Relaxed surfaces of VTiO3 (R-3)

Miller indices refer to the conventional cell with roughly a = 5.1 Å, c = 13.8 Å. A slab's termination, or an adsorbate's site, needn't be the most stable one. Unless it was free, the lattice is the bulk crystal's, which may come from another functional.

A (11-20) slab (60 O, 20 Ti and 20 V atoms), relaxed in r2SCAN:
100
Lattice="8.7514 0 0 -2.9171 9.3023 0 0 0 26.7304" pbc="T T F"
O 4.368 3.273 7.457
O -1.467 7.924 7.457
O 1.377 3.433 7.646
O 7.458 3.392 7.589
O 1.624 8.044 7.589
O 4.294 8.084 7.646
Ti 2.945 2.648 8.298
V 5.832 4.27 8.272
Ti 5.862 7.299 8.298
V -0.002 8.921 8.272
V 5.828 0.13 8.412
Ti -0.021 2.243 8.415
V -0.006 4.781 8.412
Ti 2.896 6.895 8.415
O 1.527 1.12 8.842
O 4.444 5.771 8.842
O 4.174 1.114 9.132
O -1.661 5.765 9.132
O 7.353 1.201 9.308
O 1.518 5.852 9.308
O -0.027 3.434 9.938
O 2.89 8.085 9.938
O 3.032 3.427 10.017
O 5.949 8.079 10.017
O 5.738 3.441 10.107
O -0.096 8.093 10.107
V 1.449 0.173 10.772
Ti 4.329 2.033 10.786
V 4.366 4.825 10.772
Ti -1.505 6.684 10.786
Ti 7.234 2.536 10.896
V 1.473 4.496 10.864
Ti 1.4 7.188 10.896
V 4.39 9.147 10.864
O 5.893 1.199 11.591
O 0.059 5.85 11.591
O -0.124 1.21 11.677
O 2.794 5.861 11.677
O 2.949 1.204 11.785
O 5.866 5.856 11.785
O 4.308 3.46 12.38
O -1.527 8.111 12.38
O 7.43 3.445 12.556
O 1.381 3.453 12.643
O 1.596 8.096 12.556
O 4.298 8.104 12.643
Ti 2.925 2.599 13.342
V 5.828 4.486 13.348
Ti 5.842 7.25 13.342
V -0.006 9.138 13.348
V 5.841 0.165 13.383
Ti -0.007 2.052 13.389
V 0.006 4.816 13.383
Ti 2.91 6.704 13.389
O 1.536 1.198 14.088
O 4.453 5.849 14.088
O 4.239 1.206 14.175
O -1.596 5.858 14.175
O 7.361 1.191 14.351
O 1.527 5.842 14.351
O -0.032 3.447 14.946
O 2.885 8.098 14.946
O 3.041 3.441 15.053
O 5.775 3.452 15.14
O -0.059 8.103 15.14
O 5.958 8.092 15.053
Ti 4.434 2.115 15.835
Ti -1.4 6.766 15.835
V 1.444 0.156 15.866
Ti 7.34 2.619 15.944
V 4.362 4.807 15.866
Ti 1.505 7.27 15.944
V 1.469 4.478 15.958
V 4.386 9.129 15.958
O 5.93 1.21 16.623
O 0.096 5.861 16.623
O -0.115 1.224 16.713
O 2.803 5.875 16.713
O 2.944 1.217 16.792
O 5.861 5.868 16.793
O 4.316 3.45 17.422
O -1.518 8.101 17.422
O 7.495 3.537 17.598
O 1.661 8.188 17.598
O 1.39 3.531 17.889
O 4.307 8.182 17.889
Ti 2.938 2.408 18.316
V 5.84 4.521 18.319
Ti 5.856 7.059 18.316
V 0.006 9.172 18.319
Ti -0.028 2.003 18.432
Ti 2.889 6.654 18.432
V 5.836 0.381 18.458
V 0.002 5.032 18.458
O 1.54 1.218 19.084
O 4.21 1.259 19.142
O -1.624 5.91 19.142
O 4.458 5.869 19.084
O 7.301 1.379 19.273
O 1.467 6.03 19.273

A (2-1-13) slab (60 O, 20 Ti and 20 V atoms), relaxed in r2SCAN:
100
Lattice="8.7514 0 0 -2.9171 10.586 0 0 0 27.6312" pbc="T T F"
V 7.2 3.271 8.456
O -0.213 2.1 9.013
O 5.787 2.12 9.087
O -1.392 7.305 9.121
O 3.065 2.195 9.201
V 0.053 5.922 9.246
O 1.484 7.339 9.195
O 4.283 7.428 9.238
Ti 4.258 0.769 9.407
O 4.499 4.908 9.36
Ti 2.941 5.991 9.438
O 2.896 10.14 9.396
Ti 7.272 0.759 9.634
O 1.57 4.619 9.607
O 7.132 4.782 9.593
Ti 5.792 6.43 9.576
O 0.105 10.046 9.745
O 5.61 10.013 9.718
V 1.439 2.665 10.245
V 4.401 3.139 10.433
V -0.007 8.211 10.367
V 2.882 8.377 10.454
O 4.346 1.178 11.296
O -0.072 6.231 11.315
O 2.853 6.376 11.293
O 5.948 6.342 11.423
O 1.341 0.98 11.502
O 7.372 0.98 11.458
Ti 5.855 9.932 11.493
O 0.043 3.551 11.636
Ti 7.256 4.673 11.553
O 2.79 3.514 11.726
Ti 1.456 5.01 11.682
O -1.354 8.886 11.743
Ti -0.015 10.497 11.715
O 1.343 8.881 11.775
O 5.861 3.485 11.918
O 4.395 8.765 11.914
V 4.35 6.83 12.639
V 5.824 1.553 12.669
V -0.022 1.818 12.797
V -1.439 7.111 12.773
O 7.254 5.16 13.51
O 5.749 10.473 13.547
Ti 2.928 3.499 13.647
O 1.596 5.068 13.587
O 0.132 10.403 13.648
O 4.299 5.046 13.674
Ti 1.462 8.802 13.666
O 2.855 10.357 13.705
O 2.98 7.667 13.927
O 4.452 2.392 13.957
O 7.155 2.371 14.044
Ti 5.823 3.939 13.984
O 5.702 7.621 13.984
Ti 4.373 9.222 13.965
O 1.498 2.278 14.122
O 0.085 7.552 14.084
V 0.022 5.62 14.834
V 1.439 0.327 14.858
V 4.402 0.608 14.993
V 2.927 5.886 14.962
O 2.891 3.953 15.713
O 1.439 9.259 15.717
Ti 7.295 2.428 15.949
O 5.962 3.925 15.906
Ti 5.849 7.527 15.916
O -1.563 9.138 15.888
O 4.491 9.143 15.856
O -0.043 3.887 15.996
Ti 1.495 2.765 16.078
O -1.341 6.458 16.129
Ti -0.02 8.093 16.138
O 2.803 1.096 16.208
O 1.379 6.459 16.173
O 5.899 1.062 16.338
O 0.072 1.208 16.317
O 4.406 6.261 16.335
V 4.35 4.299 17.199
V 2.952 9.648 17.177
V 5.841 9.813 17.264
V 7.312 4.773 17.386
O 0.225 8.011 17.913
O 5.73 7.978 17.886
O 1.619 2.656 18.039
O 7.181 2.819 18.024
Ti 1.48 6.679 17.997
Ti 2.959 1.009 18.056
Ti 5.81 1.447 18.193
Ti 4.493 6.669 18.224
O 2.939 7.885 18.235
O 4.253 2.53 18.271
O 4.468 0.011 18.394
O 7.267 0.1 18.436
V -0.053 1.516 18.385
O 5.686 5.243 18.43
O 1.392 0.134 18.511
O 2.964 5.319 18.544
O 0.213 5.338 18.618
V 1.551 4.168 19.176

A (20-25) slab (36 O, 12 Ti and 12 V atoms), relaxed in r2SCAN:
60
Lattice="5.0526 0 0 -2.5263 11.8203 0 0 0 25.7528" pbc="T T F"
O 3.309 2.885 7.488
O -1.012 5.558 7.465
Ti 2.697 4.414 8.164
V -0.16 2.19 8.282
O 1.676 6.312 8.3
O 0.877 3.819 8.725
Ti 0.056 5.707 8.878
O 1.348 0.903 9.111
V 2.518 7.888 9.108
O -1.897 9.89 9.225
O -0.718 7.333 9.679
O 3.513 4.549 9.814
Ti -2.444 11.485 9.912
O 4.137 1.673 10.026
V -0.133 9.274 10.025
O 0.774 11.039 10.395
Ti 2.461 1.094 10.599
V 0.019 3.493 10.657
O 1.524 8.201 10.827
O 0.737 5.42 10.932
O 1.787 2.707 11.363
O -1.573 11.74 11.535
V 2.525 4.638 11.629
Ti -0.001 7.003 11.621
O -0.829 8.916 11.855
O 3.344 6.434 12.231
V 0.029 10.738 12.388
O 4.098 3.594 12.495
Ti 2.5 8.342 12.488
O 3.254 0.835 12.612
O 1.799 9.963 13.141
Ti 2.553 2.456 13.265
O 0.955 7.205 13.258
V 5.024 0.06 13.365
O 1.709 4.364 13.522
O 0.83 1.882 13.897
Ti 0.001 3.795 14.132
V 2.528 6.16 14.124
O -0.953 10.879 14.218
O 3.266 8.091 14.389
O -0.737 5.378 14.821
O 3.529 2.597 14.926
V -0.019 7.305 15.096
Ti 2.592 9.704 15.154
O 1.753 11.579 15.357
V 0.133 1.524 15.728
O 0.915 9.126 15.727
Ti -0.082 11.133 15.841
O 1.54 6.249 15.939
O 0.718 3.465 16.074
O 1.897 0.909 16.528
V 2.535 2.91 16.645
O -1.348 9.895 16.642
Ti -0.055 5.091 16.875
O -0.877 6.979 17.028
O 3.377 4.486 17.453
V 0.16 8.609 17.471
Ti 2.356 6.385 17.59
O 1.012 5.24 18.288
O 1.744 7.913 18.265

A (10-11) slab (36 O, 12 Ti and 12 V atoms), relaxed in r2SCAN:
60
Lattice="5.0526 0 0 0 9.749 0 0 0 26.6999" pbc="T T F"
O 0.772 0.775 7.353
O 3.298 5.649 7.353
V 4.881 4.723 7.885
V 2.355 9.597 7.885
O 1.379 3.362 8.301
O 3.906 8.236 8.302
Ti 0.102 1.886 8.554
Ti 2.629 6.761 8.554
O 3.343 1.243 8.864
O 0.817 6.117 8.864
O 4.135 3.698 9.385
O 1.609 8.573 9.385
Ti 2.466 2.947 9.748
Ti 4.992 7.822 9.748
O 0.966 1.54 10.167
O 3.492 6.415 10.167
V 2.534 0.285 10.613
V 0.008 5.159 10.613
O 1.775 4.189 11.012
O 4.302 9.063 11.012
O 3.25 2.003 11.513
O 0.724 6.877 11.513
V 5.041 1.032 11.925
V 2.515 5.906 11.925
O 4.092 4.614 12.368
O 1.565 9.488 12.368
Ti 2.533 3.267 12.725
Ti 0.006 8.141 12.725
O 0.834 2.499 13.113
O 3.36 7.373 13.113
O 4.219 0.12 13.586
O 1.693 4.995 13.586
Ti 5.046 4.226 13.975
Ti 2.52 9.101 13.975
O 3.487 2.879 14.332
O 0.961 7.754 14.332
V 0.011 1.587 14.775
V 2.538 6.461 14.775
O 1.803 0.616 15.187
O 4.329 5.49 15.186
O 0.751 3.305 15.688
O 3.277 8.179 15.688
V 2.518 2.334 16.086
V 5.045 7.208 16.086
O 4.086 1.079 16.533
O 1.56 5.953 16.533
Ti 0.06 4.546 16.952
Ti 2.587 9.421 16.952
O 3.444 3.795 17.315
O 0.917 8.669 17.315
O 1.709 1.376 17.836
O 4.235 6.25 17.836
Ti 4.95 0.732 18.145
Ti 2.424 5.607 18.145
O 1.147 4.131 18.398
O 3.673 9.006 18.398
V 2.698 2.77 18.815
V 0.171 7.645 18.815
O 4.281 1.844 19.347
O 1.755 6.719 19.347

A (02-27) slab (48 O, 16 Ti and 16 V atoms), relaxed in r2SCAN:
80
Lattice="5.0526 0 0 2.5263 13.8122 0 0 0 26.2405" pbc="T T F"
O 1.623 8.705 7.412
V 2.516 10.441 7.549
O 3.432 12.271 7.523
O 2.867 5.439 7.701
O 1.751 1.119 8.098
Ti 2.58 7.21 8.108
O 6.044 11.495 8.217
Ti 4.885 13.19 8.182
O 4.204 7.831 8.51
V 5.186 9.593 8.546
V 5.164 1.969 8.867
O 4.093 0.191 8.998
O 0.874 3.847 8.979
Ti 2.495 4.606 9.312
O 3.335 10.399 9.339
Ti 2.479 12.369 9.327
O 3.518 3.016 9.648
O 1.755 6.622 9.648
V 2.546 1.206 10.021
O 4.221 13.074 9.966
V 5.018 7.345 10.331
O 5.875 9.24 10.414
O 4.067 5.51 10.49
O 0.741 1.922 10.769
Ti 5.067 3.928 10.791
Ti 2.529 9.919 11.021
O 6.845 11.86 11.044
O 3.472 8.293 11.31
O 1.693 4.582 11.365
V 2.53 6.457 11.538
V 5.061 12.611 11.802
O 3.361 0.706 11.886
O 4.084 10.811 12.045
O 5.791 7.234 12.245
Ti 5.041 9.182 12.337
Ti 5.048 1.393 12.433
O 4.315 3.333 12.484
O 3.49 13.586 12.754
O 6.735 9.881 12.889
V 2.518 11.777 13.022
V 2.534 4.09 13.219
O 3.37 5.986 13.352
O 1.563 2.281 13.486
Ti 2.531 0.662 13.807
O 5.79 12.533 13.757
Ti 5.064 6.684 13.904
O 4.315 8.633 13.996
O 0.968 5.056 14.196
O 4.218 1.348 14.355
V 5.044 3.255 14.438
V 2.523 9.409 14.703
O 1.581 7.574 14.931
O 3.36 11.285 14.876
O 3.26 4.007 15.197
Ti 2.523 5.948 15.219
Ti 5.038 11.938 15.449
O 1.786 0.133 15.471
O 4.231 6.627 15.827
O 6.038 10.356 15.75
V 5.087 8.521 15.91
V 5.033 0.849 16.219
O 0.831 2.793 16.274
O 3.297 9.244 16.592
O 6.588 12.851 16.592
Ti 2.573 3.497 16.913
O 1.718 5.467 16.901
Ti 2.557 11.26 16.928
O 3.486 1.863 17.243
O 4.179 12.019 17.261
V 2.415 0.085 17.373
V 4.92 6.274 17.694
O 5.901 8.035 17.73
O 4.062 4.371 18.023
O 0.775 0.936 18.143
Ti 5.22 2.677 18.059
Ti 2.472 8.656 18.132
O 2.186 10.427 18.539
O 1.621 3.595 18.717
V 2.536 5.425 18.691
O 3.43 7.162 18.828

A (2-1-13) slab (60 O, 20 Ti and 20 V atoms), relaxed in r2SCAN:
100
Lattice="8.7514 0 0 -2.9171 10.586 0 0 0 25.9573" pbc="T T F"
V 7.244 3.359 7.692
V 5.786 8.652 7.692
O -0.181 2.14 8.202
O -1.64 7.433 8.201
O 5.797 2.159 8.256
O 4.339 7.453 8.256
O 3.07 2.147 8.36
O 1.612 7.44 8.36
O 4.418 4.88 8.522
O 2.96 10.173 8.522
Ti 4.252 0.718 8.551
Ti 2.793 6.011 8.551
Ti 7.216 0.931 8.842
O 7.088 4.818 8.824
Ti 5.758 6.224 8.842
O 5.63 10.111 8.824
O 1.587 4.656 8.851
O 0.128 9.949 8.851
V 1.478 2.699 9.438
V 0.02 7.992 9.438
V 4.388 3.114 9.61
V 2.929 8.406 9.61
O 4.337 1.113 10.433
O 2.878 6.406 10.433
O 1.367 0.96 10.66
O 7.385 1.008 10.656
Ti 7.318 4.671 10.73
O -0.091 6.253 10.66
O 5.927 6.301 10.656
Ti 5.859 9.963 10.731
O 0.078 3.552 10.829
Ti 1.431 5.108 10.808
O -1.38 8.845 10.829
Ti -0.027 10.401 10.809
O 2.794 3.521 10.903
O 1.335 8.814 10.903
O 5.887 3.475 11.081
O 4.428 8.768 11.08
V 5.801 1.549 11.83
V 4.343 6.842 11.829
V -0.008 1.822 11.97
V -1.466 7.115 11.97
O 1.602 5.086 12.748
O 7.238 5.158 12.697
O 0.144 10.379 12.748
O 5.779 10.451 12.697
Ti 2.922 3.514 12.792
O 4.313 5.048 12.846
Ti 1.464 8.807 12.791
O 2.854 10.341 12.846
O 4.439 2.391 13.111
O 2.98 7.684 13.111
O 7.149 2.353 13.209
Ti 5.829 3.924 13.166
O 5.691 7.646 13.209
Ti 4.371 9.217 13.166
O 1.514 2.281 13.26
O 0.055 7.574 13.26
V 1.466 0.324 13.987
V 0.008 5.617 13.987
V 4.409 0.596 14.128
V 2.95 5.889 14.128
O 2.865 3.964 14.877
O 1.406 9.257 14.877
Ti 7.32 2.331 15.149
O -0.078 3.886 15.129
O 5.957 3.917 15.054
Ti 5.861 7.624 15.149
O -1.537 9.179 15.129
O 4.499 9.21 15.054
Ti 1.433 2.768 15.227
Ti -0.025 8.061 15.227
O 2.825 1.137 15.302
O 0.091 1.186 15.297
O 1.366 6.43 15.302
O -1.367 6.479 15.297
O 5.874 1.032 15.525
O 4.415 6.325 15.525
V 4.364 4.325 16.347
V 2.905 9.618 16.347
V 7.273 4.739 16.519
V 5.814 10.032 16.519
Ti 2.994 1.215 17.115
O 1.663 2.621 17.133
O 7.165 2.782 17.107
Ti 1.535 6.508 17.116
O 0.204 7.914 17.133
O 5.706 8.075 17.107
Ti 5.958 1.427 17.407
O 4.333 2.559 17.436
Ti 4.5 6.72 17.407
O 2.874 7.852 17.436
O 5.681 5.291 17.598
O 4.223 10.584 17.598
O 2.954 5.279 17.702
O 1.495 10.572 17.702
O 1.64 0.005 17.756
O 0.181 5.298 17.756
V 1.507 4.079 18.266
V 0.048 9.372 18.266
